Relaxed structures from a DFT study of the reaction O-H* + SiMe3(NMe2) → O-SiMe3* + HNMe2 (first ligand exchange) on hydroxylated anatase TiO2(001), with 4.7 terminal OH per nm²

They can include metastable forms and reference structures, such as a clean host or a free molecule. Learned potentials proposed many of the starting structures, and made any amorphous part.

A slab (H12O78Ti36), relaxed in r2SCAN+rVV10 with the first 63 atoms held:
126
Lattice="11.3252 0 0 0 11.3252 0 0 0 30" pbc="T T F"
H 8.209 0.358 6
H 1.219 0.565 6.51
H 5.074 3.08 6.616
O 7.602 0.597 6.709
H 11.316 2.146 6.725
O 0.296 0.587 6.818
O 3.492 0.589 6.821
H 3.692 1.567 6.768
H 7.426 2.144 6.76
O 11.254 3.138 6.787
O 4.137 3.077 6.883
O 7.269 3.125 6.881
O 0.017 5.879 7.621
O 3.733 5.895 7.627
O 7.56 5.909 7.598
O 11.28 9.149 7.622
O 3.805 9.166 7.598
O 7.571 9.197 7.658
Ti 11.31 4.165 8.206
Ti 3.755 10.856 8.22
Ti 7.536 10.867 8.233
Ti 3.772 4.221 8.28
Ti 7.527 4.213 8.252
Ti 11.322 10.812 8.269
Ti -0.001 7.499 8.414
Ti 3.772 7.538 8.405
Ti 7.549 7.511 8.417
O 5.666 11.151 8.643
O 1.909 3.917 8.657
O 9.411 4.004 8.693
O 9.453 11.131 8.65
O 5.644 4.198 8.778
O 5.663 7.532 8.775
O 9.434 7.519 8.785
O 1.884 7.566 8.78
O 1.871 10.9 8.752
O 3.765 3.738 10.233
O 7.541 3.722 10.218
O 11.323 3.737 10.187
O 7.551 11.246 10.197
O 11.315 11.25 10.237
O 3.781 11.277 10.204
O 3.774 7.502 10.328
O 7.546 7.479 10.333
O 11.324 7.494 10.337
Ti 1.874 3.714 10.639
Ti 9.431 3.734 10.633
Ti 5.655 11.305 10.639
Ti 9.438 11.298 10.65
Ti 5.659 3.75 10.664
Ti 1.887 7.501 10.727
Ti 5.658 7.518 10.728
Ti 9.437 7.509 10.728
Ti 1.89 11.271 10.658
O 1.876 1.839 11.058
O 5.665 1.846 11.059
O 9.434 1.844 11.06
O 1.883 5.615 11.093
O 5.657 5.631 11.125
O 9.435 5.617 11.103
O 1.894 9.389 11.119
O 5.66 9.404 11.093
O 9.427 9.398 11.096
O 5.644 11.287 12.607
O 9.438 11.294 12.636
O 1.87 3.72 12.672
O 5.666 3.721 12.694
O 9.431 3.723 12.68
O 1.886 7.511 12.671
O 5.657 7.517 12.699
O 9.429 7.508 12.687
O 1.884 11.294 12.656
Ti 1.885 9.413 13.039
Ti 5.654 9.409 13.03
Ti 9.428 9.414 13.028
Ti 5.649 1.829 13.084
Ti 1.883 1.86 13.106
Ti 9.427 1.864 13.095
Ti 1.882 5.611 13.096
Ti 5.668 5.589 13.126
Ti 9.434 5.601 13.127
O 3.768 9.41 13.435
O 7.542 9.407 13.421
O 11.32 9.381 13.425
O 3.761 1.841 13.537
O 7.552 1.809 13.507
O 11.315 1.805 13.548
O 3.776 5.612 13.53
O 11.323 5.596 13.541
O 7.541 5.616 13.575
O 5.669 1.45 14.983
O 1.895 6.04 14.99
O 1.878 9.43 14.993
O 9.432 9.427 14.973
O 5.658 9.475 14.979
O 1.877 1.717 15.095
O 9.413 1.702 15.091
O 5.631 5.795 15.112
O 9.453 5.872 15.068
Ti 7.542 9.401 15.344
Ti 11.316 9.403 15.339
Ti 3.77 9.435 15.355
Ti 0.003 1.434 15.515
Ti 3.787 1.424 15.521
Ti 7.543 1.383 15.477
Ti 0.01 6.093 15.509
Ti 3.77 6.104 15.482
Ti 7.556 6.056 15.557
O 3.805 7.783 16.118
O 7.527 7.775 16.126
O 11.304 7.796 16.145
O 7.59 11.051 16.139
O 11.295 11.095 16.099
O 3.732 11.065 16.161
O 4.064 2.495 16.907
O 7.219 2.496 16.91
O 0.245 5.026 16.901
O 3.424 4.978 16.903
O 11.276 2.486 17.04
H 3.857 3.473 16.976
H 0.101 4.044 17.013
H 7.548 4.055 17.042
O 7.614 5.046 16.989
H 6.288 2.484 17.198
H 2.491 4.984 17.18
H 10.736 2.208 17.788

A slab (C5H27NO78SiTi36), relaxed in r2SCAN+rVV10 with the first 63 atoms held:
148
Lattice="11.3252 0 0 0 11.3252 0 0 0 30" pbc="T T F"
H 8.209 0.358 6
H 1.219 0.565 6.51
H 5.074 3.08 6.616
O 7.602 0.597 6.709
H 11.316 2.146 6.725
O 0.296 0.587 6.818
O 3.492 0.589 6.821
H 3.692 1.567 6.768
H 7.426 2.144 6.76
O 11.254 3.138 6.787
O 4.137 3.077 6.883
O 7.269 3.125 6.881
O 0.017 5.879 7.621
O 3.733 5.895 7.627
O 7.56 5.909 7.598
O 11.28 9.149 7.622
O 3.805 9.166 7.598
O 7.571 9.197 7.658
Ti 11.31 4.165 8.206
Ti 3.755 10.856 8.22
Ti 7.536 10.867 8.233
Ti 3.772 4.221 8.28
Ti 7.527 4.213 8.252
Ti 11.322 10.812 8.269
Ti -0.001 7.499 8.414
Ti 3.772 7.538 8.405
Ti 7.549 7.511 8.417
O 5.666 11.151 8.643
O 1.909 3.917 8.657
O 9.411 4.004 8.693
O 9.453 11.131 8.65
O 5.644 4.198 8.778
O 5.663 7.532 8.775
O 9.434 7.519 8.785
O 1.884 7.566 8.78
O 1.871 10.9 8.752
O 3.765 3.738 10.233
O 7.541 3.722 10.218
O 11.323 3.737 10.187
O 7.551 11.246 10.197
O 11.315 11.25 10.237
O 3.781 11.277 10.204
O 3.774 7.502 10.328
O 7.546 7.479 10.333
O 11.324 7.494 10.337
Ti 1.874 3.714 10.639
Ti 9.431 3.734 10.633
Ti 5.655 11.305 10.639
Ti 9.438 11.298 10.65
Ti 5.659 3.75 10.664
Ti 1.887 7.501 10.727
Ti 5.658 7.518 10.728
Ti 9.437 7.509 10.728
Ti 1.89 11.271 10.658
O 1.876 1.839 11.058
O 5.665 1.846 11.059
O 9.434 1.844 11.06
O 1.883 5.615 11.093
O 5.657 5.631 11.125
O 9.435 5.617 11.103
O 1.894 9.389 11.119
O 5.66 9.404 11.093
O 9.427 9.398 11.096
O 1.888 11.292 12.649
O 5.643 11.285 12.604
O 9.438 11.295 12.634
O 1.885 3.725 12.675
O 5.669 3.727 12.692
O 9.412 3.728 12.681
O 1.869 7.512 12.672
O 5.659 7.517 12.698
O 9.44 7.509 12.688
Ti 1.876 9.412 13.042
Ti 5.655 9.41 13.03
Ti 9.44 9.414 13.031
Ti 5.651 1.83 13.076
Ti 1.88 1.852 13.109
Ti 9.441 1.861 13.099
Ti 1.871 5.607 13.094
Ti 5.665 5.589 13.122
Ti 9.434 5.597 13.125
O 3.767 9.415 13.436
O 7.546 9.419 13.421
O 11.321 9.427 13.44
O 7.542 1.821 13.509
O 3.777 1.861 13.534
O 11.315 1.862 13.537
O 3.774 5.629 13.529
O 11.317 5.598 13.546
O 7.539 5.634 13.58
O 5.669 1.39 14.977
O 1.888 6.025 14.993
O 1.881 9.39 14.999
O 5.66 9.434 14.978
O 9.431 9.386 14.978
O 1.907 1.57 15.052
O 9.393 1.6 15.069
O 5.628 5.759 15.122
O 9.449 5.854 15.08
Ti 7.545 9.372 15.339
Ti 3.77 9.4 15.354
Ti 11.318 9.402 15.374
Ti 7.538 1.335 15.456
Ti 0.002 1.403 15.529
Ti 3.787 1.367 15.502
Ti 0.007 6.083 15.522
Ti 3.767 6.078 15.478
Ti 7.554 6.036 15.557
O 7.524 7.746 16.142
O 3.812 7.751 16.134
O 11.302 7.773 16.184
O 3.75 11.015 16.185
O 7.587 11.006 16.162
O 11.295 11.013 16.218
O 4.043 2.451 16.898
O 7.2 2.454 16.903
O 11.322 2.475 16.867
H 3.818 3.428 16.939
H 0.124 3.97 16.886
O 3.377 4.931 16.884
O 0.247 4.982 16.902
H 7.533 4.024 17.012
O 7.605 5.015 16.997
H 6.244 2.479 17.096
H 2.418 4.917 17.061
H 10.979 1.809 18.175
H 9.579 11.222 18.174
H 9.598 4.213 18.531
H 0.544 10.977 18.647
H 8.687 1.347 18.655
C 9.46 0.643 18.96
N 10.748 1.362 19.136
H 1.364 3.675 19.141
C 0.532 0.417 19.422
H 1.478 0.953 19.399
H 8.372 3.509 19.59
C 9.375 3.937 19.565
H 9.178 0.155 19.893
H 9.347 4.868 20.138
C 1.044 3.57 20.18
Si 10.673 2.824 20.259
H 0.386 11.282 20.399
H 1.023 4.574 20.612
H 1.796 2.992 20.718
H 9.268 1.693 21.972
C 10.25 2.171 21.951
H 10.988 1.458 22.322
H 10.218 3.003 22.658

A slab (C5H27NO78SiTi36), relaxed in r2SCAN+rVV10 with the first 63 atoms held:
148
Lattice="11.3252 0 0 0 11.3252 0 0 0 30" pbc="T T F"
H 8.209 0.358 6
H 1.219 0.565 6.51
H 5.074 3.08 6.616
O 7.602 0.597 6.709
H 11.316 2.146 6.725
O 0.296 0.587 6.818
O 3.492 0.589 6.821
H 3.692 1.567 6.768
H 7.426 2.144 6.76
O 11.254 3.138 6.787
O 4.137 3.077 6.883
O 7.269 3.125 6.881
O 0.017 5.879 7.621
O 3.733 5.895 7.627
O 7.56 5.909 7.598
O 11.28 9.149 7.622
O 3.805 9.166 7.598
O 7.571 9.197 7.658
Ti 11.31 4.165 8.206
Ti 3.755 10.856 8.22
Ti 7.536 10.867 8.233
Ti 3.772 4.221 8.28
Ti 7.527 4.213 8.252
Ti 11.322 10.812 8.269
Ti -0.001 7.499 8.414
Ti 3.772 7.538 8.405
Ti 7.549 7.511 8.417
O 5.666 11.151 8.643
O 1.909 3.917 8.657
O 9.411 4.004 8.693
O 9.453 11.131 8.65
O 5.644 4.198 8.778
O 5.663 7.532 8.775
O 9.434 7.519 8.785
O 1.884 7.566 8.78
O 1.871 10.9 8.752
O 3.765 3.738 10.233
O 7.541 3.722 10.218
O 11.323 3.737 10.187
O 7.551 11.246 10.197
O 11.315 11.25 10.237
O 3.781 11.277 10.204
O 3.774 7.502 10.328
O 7.546 7.479 10.333
O 11.324 7.494 10.337
Ti 1.874 3.714 10.639
Ti 9.431 3.734 10.633
Ti 5.655 11.305 10.639
Ti 9.438 11.298 10.65
Ti 5.659 3.75 10.664
Ti 1.887 7.501 10.727
Ti 5.658 7.518 10.728
Ti 9.437 7.509 10.728
Ti 1.89 11.271 10.658
O 1.876 1.839 11.058
O 5.665 1.846 11.059
O 9.434 1.844 11.06
O 1.883 5.615 11.093
O 5.657 5.631 11.125
O 9.435 5.617 11.103
O 1.894 9.389 11.119
O 5.66 9.404 11.093
O 9.427 9.398 11.096
O 1.887 11.286 12.639
O 5.655 11.297 12.622
O 9.438 11.287 12.616
O 1.893 3.734 12.676
O 5.67 3.739 12.691
O 9.406 3.733 12.681
O 1.858 7.508 12.679
O 5.656 7.522 12.693
O 9.443 7.506 12.693
Ti 1.872 9.411 13.041
Ti 5.654 9.421 13.027
Ti 9.441 9.408 13.03
Ti 1.888 1.843 13.105
Ti 5.666 1.843 13.109
Ti 9.445 1.837 13.101
Ti 1.864 5.599 13.098
Ti 5.648 5.597 13.105
Ti 9.433 5.578 13.11
O 3.765 9.437 13.428
O 7.548 9.45 13.42
O 11.318 9.451 13.444
O 0.002 1.895 13.51
O 3.786 1.873 13.544
O 7.548 1.862 13.541
O 3.771 5.659 13.521
O 11.3 5.615 13.565
O 7.536 5.677 13.558
O 9.437 1.411 14.988
O 1.9 1.462 15.006
O 5.672 1.5 15.037
O 1.888 5.926 15.026
O 1.881 9.337 14.996
O 9.428 9.347 14.984
O 5.659 9.382 14.973
O 5.632 5.747 15.123
O 9.412 5.728 15.133
Ti 3.768 9.389 15.345
Ti 7.544 9.376 15.334
Ti 11.318 9.363 15.377
Ti 0.007 1.338 15.489
Ti 7.563 1.337 15.501
Ti 3.781 1.358 15.513
Ti 0.001 6.025 15.549
Ti 7.558 6.028 15.508
Ti 3.767 6.071 15.478
O 3.804 7.731 16.131
O 7.519 7.701 16.105
O 11.292 7.714 16.179
O 11.319 10.949 16.232
O 3.77 10.986 16.178
O 7.555 10.969 16.183
O 11.305 2.436 16.799
O 3.768 2.405 16.933
O 7.661 2.384 16.922
H 0.117 3.931 16.891
O 0.208 4.945 16.949
H 3.734 3.4 16.973
H 7.639 3.381 16.975
O 7.427 4.945 17.026
O 3.498 4.971 16.959
H 2.561 4.992 17.218
H 6.565 4.999 17.459
H 11.019 1.73 18.116
H 9.723 11.058 18.238
H 9.617 4.121 18.525
H 0.702 10.93 18.58
H 8.789 1.156 18.706
C 9.604 0.499 19.003
H 1.426 3.607 19.002
N 10.865 1.282 19.088
H 1.628 0.981 19.19
C 0.715 0.403 19.32
H 8.45 3.332 19.591
C 9.426 3.818 19.556
H 9.394 0.033 19.966
C 1.134 3.542 20.053
Si 10.788 2.75 20.201
H 9.367 4.731 20.155
H 0.675 11.308 20.326
H 1.095 4.563 20.44
H 1.913 3.004 20.595
C 10.447 2.103 21.913
H 9.472 1.617 21.981
H 11.208 1.399 22.256
H 10.441 2.94 22.616

A slab (C5H27NO78SiTi36), relaxed in r2SCAN+rVV10 with the first 63 atoms held:
148
Lattice="11.3252 0 0 0 11.3252 0 0 0 30" pbc="T T F"
H 8.209 0.358 6
H 1.219 0.565 6.51
H 5.074 3.08 6.616
O 7.602 0.597 6.709
H 11.316 2.146 6.725
O 0.296 0.587 6.818
O 3.492 0.589 6.821
H 3.692 1.567 6.768
H 7.426 2.144 6.76
O 11.254 3.138 6.787
O 4.137 3.077 6.883
O 7.269 3.125 6.881
O 0.017 5.879 7.621
O 3.733 5.895 7.627
O 7.56 5.909 7.598
O 11.28 9.149 7.622
O 3.805 9.166 7.598
O 7.571 9.197 7.658
Ti 11.31 4.165 8.206
Ti 3.755 10.856 8.22
Ti 7.536 10.867 8.233
Ti 3.772 4.221 8.28
Ti 7.527 4.213 8.252
Ti 11.322 10.812 8.269
Ti -0.001 7.499 8.414
Ti 3.772 7.538 8.405
Ti 7.549 7.511 8.417
O 5.666 11.151 8.643
O 1.909 3.917 8.657
O 9.411 4.004 8.693
O 9.453 11.131 8.65
O 5.644 4.198 8.778
O 5.663 7.532 8.775
O 9.434 7.519 8.785
O 1.884 7.566 8.78
O 1.871 10.9 8.752
O 3.765 3.738 10.233
O 7.541 3.722 10.218
O 11.323 3.737 10.187
O 7.551 11.246 10.197
O 11.315 11.25 10.237
O 3.781 11.277 10.204
O 3.774 7.502 10.328
O 7.546 7.479 10.333
O 11.324 7.494 10.337
Ti 1.874 3.714 10.639
Ti 9.431 3.734 10.633
Ti 5.655 11.305 10.639
Ti 9.438 11.298 10.65
Ti 5.659 3.75 10.664
Ti 1.887 7.501 10.727
Ti 5.658 7.518 10.728
Ti 9.437 7.509 10.728
Ti 1.89 11.271 10.658
O 1.876 1.839 11.058
O 5.665 1.846 11.059
O 9.434 1.844 11.06
O 1.883 5.615 11.093
O 5.657 5.631 11.125
O 9.435 5.617 11.103
O 1.894 9.389 11.119
O 5.66 9.404 11.093
O 9.427 9.398 11.096
O 5.658 11.299 12.626
O 9.424 11.279 12.598
O 1.887 3.727 12.672
O 5.644 3.731 12.693
O 9.438 3.725 12.685
O 1.871 7.512 12.671
O 5.67 7.52 12.696
O 9.43 7.507 12.693
O 1.889 11.295 12.657
Ti 1.878 9.416 13.039
Ti 5.668 9.418 13.033
Ti 9.427 9.403 13.032
Ti 5.665 1.845 13.112
Ti 9.42 1.832 13.067
Ti 1.888 1.865 13.102
Ti 1.877 5.614 13.096
Ti 5.664 5.596 13.121
Ti 9.435 5.582 13.127
O 3.771 9.416 13.427
O 7.547 9.437 13.437
O 11.317 9.422 13.435
O 0.001 1.835 13.512
O 7.548 1.878 13.506
O 3.774 5.639 13.53
O 11.319 5.605 13.548
O 3.76 1.839 13.561
O 7.541 5.627 13.583
O 9.447 1.313 14.934
O 5.671 1.538 15.042
O 1.891 6.019 15
O 1.883 9.368 14.988
O 5.658 9.42 14.981
O 9.432 9.411 14.989
O 1.851 1.686 15.099
O 5.626 5.797 15.116
O 9.45 5.816 15.094
Ti 3.771 9.41 15.341
Ti 7.546 9.393 15.373
Ti 11.318 9.39 15.357
Ti 7.574 1.345 15.486
Ti 3.775 1.411 15.529
Ti 11.306 1.365 15.454
Ti 0.01 6.074 15.523
Ti 3.768 6.096 15.484
Ti 7.549 6.046 15.557
O 3.806 7.766 16.136
O 3.744 11.042 16.147
O 7.531 7.745 16.16
O 11.297 7.763 16.166
O 0.043 11.031 16.156
O 7.526 10.982 16.234
O 7.852 2.464 16.773
O 10.837 2.536 16.813
H 9.862 2.594 16.896
H 0.024 4.035 16.948
H 7.675 3.994 16.851
O 0.279 5.001 16.931
O 3.41 4.973 16.92
O 3.859 2.438 16.975
H 3.747 3.431 16.98
O 7.559 4.986 16.984
H 2.456 4.967 17.123
H 5.736 0.109 17.996
H 7.386 2.489 18.229
H 8.851 0.145 18.331
H 5.112 2.803 18.868
H 6.028 4.317 18.896
C 5.641 0.072 19.083
N 7.175 2.594 19.28
H 8.355 4.335 19.271
C 8.706 0.079 19.412
H 4.686 0.524 19.355
C 5.898 3.351 19.384
H 5.601 10.34 19.362
H 9.239 2.848 19.668
H 8.685 10.341 19.667
C 8.308 3.392 19.816
H 9.573 0.517 19.911
Si 7.098 0.855 19.907
H 5.642 3.493 20.434
H 8.153 3.582 20.878
C 6.902 0.984 21.754
H 6.021 1.562 22.04
H 7.776 1.426 22.236
H 6.776 11.305 22.168

A slab (H12O78Ti36), relaxed in r2SCAN+rVV10 with the first 63 atoms held:
126
Lattice="11.3252 0 0 0 11.3252 0 0 0 30" pbc="T T F"
H 8.209 0.358 6
H 1.219 0.565 6.51
H 5.074 3.08 6.616
O 7.602 0.597 6.709
H 11.316 2.146 6.725
O 0.296 0.587 6.818
O 3.492 0.589 6.821
H 3.692 1.567 6.768
H 7.426 2.144 6.76
O 11.254 3.138 6.787
O 4.137 3.077 6.883
O 7.269 3.125 6.881
O 0.017 5.879 7.621
O 3.733 5.895 7.627
O 7.56 5.909 7.598
O 11.28 9.149 7.622
O 3.805 9.166 7.598
O 7.571 9.197 7.658
Ti 11.31 4.165 8.206
Ti 3.755 10.856 8.22
Ti 7.536 10.867 8.233
Ti 3.772 4.221 8.28
Ti 7.527 4.213 8.252
Ti 11.322 10.812 8.269
Ti -0.001 7.499 8.414
Ti 3.772 7.538 8.405
Ti 7.549 7.511 8.417
O 5.666 11.151 8.643
O 1.909 3.917 8.657
O 9.411 4.004 8.693
O 9.453 11.131 8.65
O 5.644 4.198 8.778
O 5.663 7.532 8.775
O 9.434 7.519 8.785
O 1.884 7.566 8.78
O 1.871 10.9 8.752
O 3.765 3.738 10.233
O 7.541 3.722 10.218
O 11.323 3.737 10.187
O 7.551 11.246 10.197
O 11.315 11.25 10.237
O 3.781 11.277 10.204
O 3.774 7.502 10.328
O 7.546 7.479 10.333
O 11.324 7.494 10.337
Ti 1.874 3.714 10.639
Ti 9.431 3.734 10.633
Ti 5.655 11.305 10.639
Ti 9.438 11.298 10.65
Ti 5.659 3.75 10.664
Ti 1.887 7.501 10.727
Ti 5.658 7.518 10.728
Ti 9.437 7.509 10.728
Ti 1.89 11.271 10.658
O 1.876 1.839 11.058
O 5.665 1.846 11.059
O 9.434 1.844 11.06
O 1.883 5.615 11.093
O 5.657 5.631 11.125
O 9.435 5.617 11.103
O 1.894 9.389 11.119
O 5.66 9.404 11.093
O 9.427 9.398 11.096
O 5.644 11.288 12.609
O 9.438 11.294 12.636
O 1.871 3.72 12.672
O 5.668 3.721 12.694
O 9.432 3.723 12.68
O 1.887 7.512 12.669
O 5.657 7.517 12.698
O 9.431 7.507 12.687
O 1.886 11.294 12.657
Ti 1.885 9.414 13.039
Ti 5.655 9.41 13.03
Ti 9.429 9.413 13.028
Ti 5.65 1.832 13.085
Ti 1.885 1.861 13.106
Ti 9.428 1.863 13.095
Ti 1.883 5.612 13.096
Ti 5.668 5.59 13.126
Ti 9.436 5.6 13.127
O 3.769 9.408 13.435
O 7.543 9.404 13.42
O 11.321 9.383 13.425
O 3.761 1.84 13.539
O 7.552 1.808 13.506
O 11.316 1.801 13.546
O -0.001 5.595 13.541
O 3.777 5.611 13.529
O 7.543 5.616 13.575
O 5.67 1.466 14.99
O 1.896 6.048 14.987
O 1.879 9.429 14.993
O 9.432 9.427 14.972
O 5.659 9.475 14.978
O 1.876 1.721 15.098
O 9.414 1.699 15.089
O 5.632 5.797 15.111
O 9.455 5.869 15.068
Ti 7.543 9.399 15.342
Ti 11.317 9.405 15.34
Ti 3.771 9.435 15.356
Ti 0.005 1.434 15.511
Ti 3.787 1.426 15.525
Ti 7.545 1.381 15.477
Ti 0.013 6.094 15.509
Ti 3.77 6.105 15.482
Ti 7.557 6.055 15.556
O 3.807 7.785 16.12
O 7.529 7.774 16.125
O 11.302 7.796 16.146
O 7.587 11.05 16.136
O 11.296 11.094 16.098
O 3.735 11.066 16.16
O 4.048 2.491 16.918
O 7.249 2.489 16.922
O 0.259 5.028 16.9
O 3.419 4.98 16.9
O 11.26 2.494 17.032
H 3.85 3.47 16.983
H 0.112 4.044 17.004
H 7.556 4.052 17.04
O 7.612 5.044 16.987
H 6.328 2.467 17.238
H 2.485 4.987 17.175
H 10.644 2.256 17.734

A slab (C3H20O78SiTi36), relaxed in r2SCAN+rVV10 with the first 63 atoms held:
138
Lattice="11.3252 0 0 0 11.3252 0 0 0 30" pbc="T T F"
H 8.209 0.358 6
H 1.219 0.565 6.51
H 5.074 3.08 6.616
O 7.602 0.597 6.709
H 11.316 2.146 6.725
O 0.296 0.587 6.818
O 3.492 0.589 6.821
H 3.692 1.567 6.768
H 7.426 2.144 6.76
O 11.254 3.138 6.787
O 4.137 3.077 6.883
O 7.269 3.125 6.881
O 0.017 5.879 7.621
O 3.733 5.895 7.627
O 7.56 5.909 7.598
O 11.28 9.149 7.622
O 3.805 9.166 7.598
O 7.571 9.197 7.658
Ti 11.31 4.165 8.206
Ti 3.755 10.856 8.22
Ti 7.536 10.867 8.233
Ti 3.772 4.221 8.28
Ti 7.527 4.213 8.252
Ti 11.322 10.812 8.269
Ti -0.001 7.499 8.414
Ti 3.772 7.538 8.405
Ti 7.549 7.511 8.417
O 5.666 11.151 8.643
O 1.909 3.917 8.657
O 9.411 4.004 8.693
O 9.453 11.131 8.65
O 5.644 4.198 8.778
O 5.663 7.532 8.775
O 9.434 7.519 8.785
O 1.884 7.566 8.78
O 1.871 10.9 8.752
O 3.765 3.738 10.233
O 7.541 3.722 10.218
O 11.323 3.737 10.187
O 7.551 11.246 10.197
O 11.315 11.25 10.237
O 3.781 11.277 10.204
O 3.774 7.502 10.328
O 7.546 7.479 10.333
O 11.324 7.494 10.337
Ti 1.874 3.714 10.639
Ti 9.431 3.734 10.633
Ti 5.655 11.305 10.639
Ti 9.438 11.298 10.65
Ti 5.659 3.75 10.664
Ti 1.887 7.501 10.727
Ti 5.658 7.518 10.728
Ti 9.437 7.509 10.728
Ti 1.89 11.271 10.658
O 1.876 1.839 11.058
O 5.665 1.846 11.059
O 9.434 1.844 11.06
O 1.883 5.615 11.093
O 5.657 5.631 11.125
O 9.435 5.617 11.103
O 1.894 9.389 11.119
O 5.66 9.404 11.093
O 9.427 9.398 11.096
O 5.648 11.3 12.626
O 9.437 11.282 12.606
O 1.887 3.729 12.673
O 5.653 3.73 12.69
O 9.429 3.723 12.684
O 1.877 7.511 12.671
O 5.669 7.52 12.698
O 9.426 7.506 12.696
O 1.89 11.293 12.657
Ti 1.883 9.416 13.039
Ti 5.656 9.419 13.03
Ti 9.436 9.404 13.029
Ti 5.653 1.847 13.108
Ti 9.434 1.833 13.074
Ti 1.892 1.864 13.104
Ti 1.878 5.615 13.1
Ti 5.661 5.596 13.12
Ti 9.431 5.58 13.126
O 3.771 9.42 13.429
O 11.32 9.412 13.432
O 7.547 9.453 13.423
O 0.002 1.831 13.507
O 7.547 1.846 13.517
O 3.778 5.635 13.535
O 3.765 1.838 13.555
O 7.539 5.628 13.57
O 11.314 5.608 13.552
O 9.444 1.4 14.96
O 5.677 1.595 15.046
O 1.892 6.021 15
O 1.884 9.361 14.99
O 5.661 9.427 14.977
O 9.431 9.422 14.982
O 1.855 1.696 15.089
O 5.639 5.77 15.126
O 9.434 5.778 15.108
Ti 3.77 9.42 15.349
Ti 7.546 9.429 15.338
Ti 11.321 9.39 15.354
Ti 3.778 1.431 15.544
Ti 7.561 1.396 15.479
Ti 11.317 1.38 15.463
Ti 0.009 6.068 15.527
Ti 3.768 6.095 15.496
Ti 7.547 6.052 15.549
O 7.54 7.743 16.088
O 3.821 7.767 16.131
O 0.038 11.039 16.13
O 3.747 11.049 16.137
O 11.277 7.76 16.154
O 7.533 11.037 16.16
O 7.819 2.535 16.818
O 10.927 2.539 16.846
H 7.645 3.504 16.948
O 0.282 5.014 16.938
O 3.409 4.998 16.936
O 3.842 2.46 16.962
H 3.758 3.451 17.03
H 0.068 4.037 16.973
H 9.977 2.557 17.065
O 7.533 5.107 17.103
H 2.467 5 17.186
H 5.949 7.472 18.356
H 9.07 7.473 18.422
Si 7.503 5.584 18.727
H 5.065 5.999 18.766
H 9.942 5.992 18.82
C 5.96 6.584 18.991
C 9.044 6.574 19.042
H 6.617 3.393 19.457
H 8.378 3.419 19.569
C 7.475 4.015 19.722
H 5.891 6.916 20.03
H 9.096 6.888 20.087
H 7.406 4.246 20.788

A slab (C3H20O78SiTi36), relaxed in r2SCAN+rVV10 with the first 63 atoms held:
138
Lattice="11.3252 0 0 0 11.3252 0 0 0 30" pbc="T T F"
H 8.209 0.358 6
H 1.219 0.565 6.51
H 5.074 3.08 6.616
O 7.602 0.597 6.709
H 11.316 2.146 6.725
O 0.296 0.587 6.818
O 3.492 0.589 6.821
H 3.692 1.567 6.768
H 7.426 2.144 6.76
O 11.254 3.138 6.787
O 4.137 3.077 6.883
O 7.269 3.125 6.881
O 0.017 5.879 7.621
O 3.733 5.895 7.627
O 7.56 5.909 7.598
O 11.28 9.149 7.622
O 3.805 9.166 7.598
O 7.571 9.197 7.658
Ti 11.31 4.165 8.206
Ti 3.755 10.856 8.22
Ti 7.536 10.867 8.233
Ti 3.772 4.221 8.28
Ti 7.527 4.213 8.252
Ti 11.322 10.812 8.269
Ti -0.001 7.499 8.414
Ti 3.772 7.538 8.405
Ti 7.549 7.511 8.417
O 5.666 11.151 8.643
O 1.909 3.917 8.657
O 9.411 4.004 8.693
O 9.453 11.131 8.65
O 5.644 4.198 8.778
O 5.663 7.532 8.775
O 9.434 7.519 8.785
O 1.884 7.566 8.78
O 1.871 10.9 8.752
O 3.765 3.738 10.233
O 7.541 3.722 10.218
O 11.323 3.737 10.187
O 7.551 11.246 10.197
O 11.315 11.25 10.237
O 3.781 11.277 10.204
O 3.774 7.502 10.328
O 7.546 7.479 10.333
O 11.324 7.494 10.337
Ti 1.874 3.714 10.639
Ti 9.431 3.734 10.633
Ti 5.655 11.305 10.639
Ti 9.438 11.298 10.65
Ti 5.659 3.75 10.664
Ti 1.887 7.501 10.727
Ti 5.658 7.518 10.728
Ti 9.437 7.509 10.728
Ti 1.89 11.271 10.658
O 1.876 1.839 11.058
O 5.665 1.846 11.059
O 9.434 1.844 11.06
O 1.883 5.615 11.093
O 5.657 5.631 11.125
O 9.435 5.617 11.103
O 1.894 9.389 11.119
O 5.66 9.404 11.093
O 9.427 9.398 11.096
O 5.643 11.299 12.623
O 9.437 11.283 12.608
O 1.887 3.729 12.672
O 5.652 3.73 12.69
O 9.428 3.724 12.684
O 1.877 7.509 12.674
O 5.67 7.52 12.699
O 9.425 7.508 12.694
O 1.889 11.293 12.657
Ti 1.882 9.415 13.039
Ti 5.654 9.418 13.029
Ti 9.434 9.405 13.028
Ti 5.646 1.844 13.105
Ti 9.429 1.836 13.076
Ti 1.887 1.863 13.102
Ti 1.881 5.613 13.103
Ti 5.666 5.593 13.121
Ti 9.433 5.584 13.126
O 3.768 9.42 13.427
O 11.319 9.412 13.432
O 7.546 9.458 13.42
O 0.001 1.83 13.507
O 7.544 1.842 13.514
O 3.782 5.64 13.539
O 3.761 1.839 13.553
O 7.539 5.628 13.572
O 11.317 5.609 13.552
O 9.442 1.421 14.967
O 5.67 1.579 15.038
O 1.895 5.991 15.013
O 1.883 9.362 14.99
O 5.657 9.437 14.973
O 9.429 9.415 14.982
O 1.853 1.693 15.088
O 5.645 5.745 15.136
O 9.436 5.798 15.099
Ti 3.769 9.419 15.348
Ti 7.543 9.43 15.334
Ti 11.319 9.391 15.353
Ti 3.775 1.428 15.542
Ti 7.554 1.393 15.475
Ti 11.317 1.383 15.464
Ti 0.009 6.07 15.529
Ti 3.776 6.088 15.5
Ti 7.55 6.05 15.555
O 7.519 7.744 16.075
O 3.825 7.762 16.125
O 0.032 11.041 16.126
O 3.74 11.045 16.14
O 11.284 7.762 16.156
O 7.537 11.036 16.16
O 7.77 2.532 16.817
O 10.949 2.535 16.86
H 7.644 3.51 16.932
O 3.846 2.461 16.955
H 3.773 3.453 17.029
H 0.052 4.048 16.986
O 0.23 5.032 16.958
O 3.443 5.003 16.956
H 10.008 2.537 17.111
O 7.603 5.119 17.117
H 2.513 5.021 17.243
H 9.681 6.993 18.419
H 8.191 7.926 18.62
Si 7.75 5.484 18.761
H 5.483 6.454 18.887
C 8.735 7.047 18.965
H 9.673 3.985 19.148
H 5.451 4.734 19.27
H 8.15 3.106 19.38
C 6.018 5.657 19.41
C 8.656 4.059 19.542
H 8.973 7.191 20.022
H 6.018 5.897 20.476
H 8.738 4.218 20.621
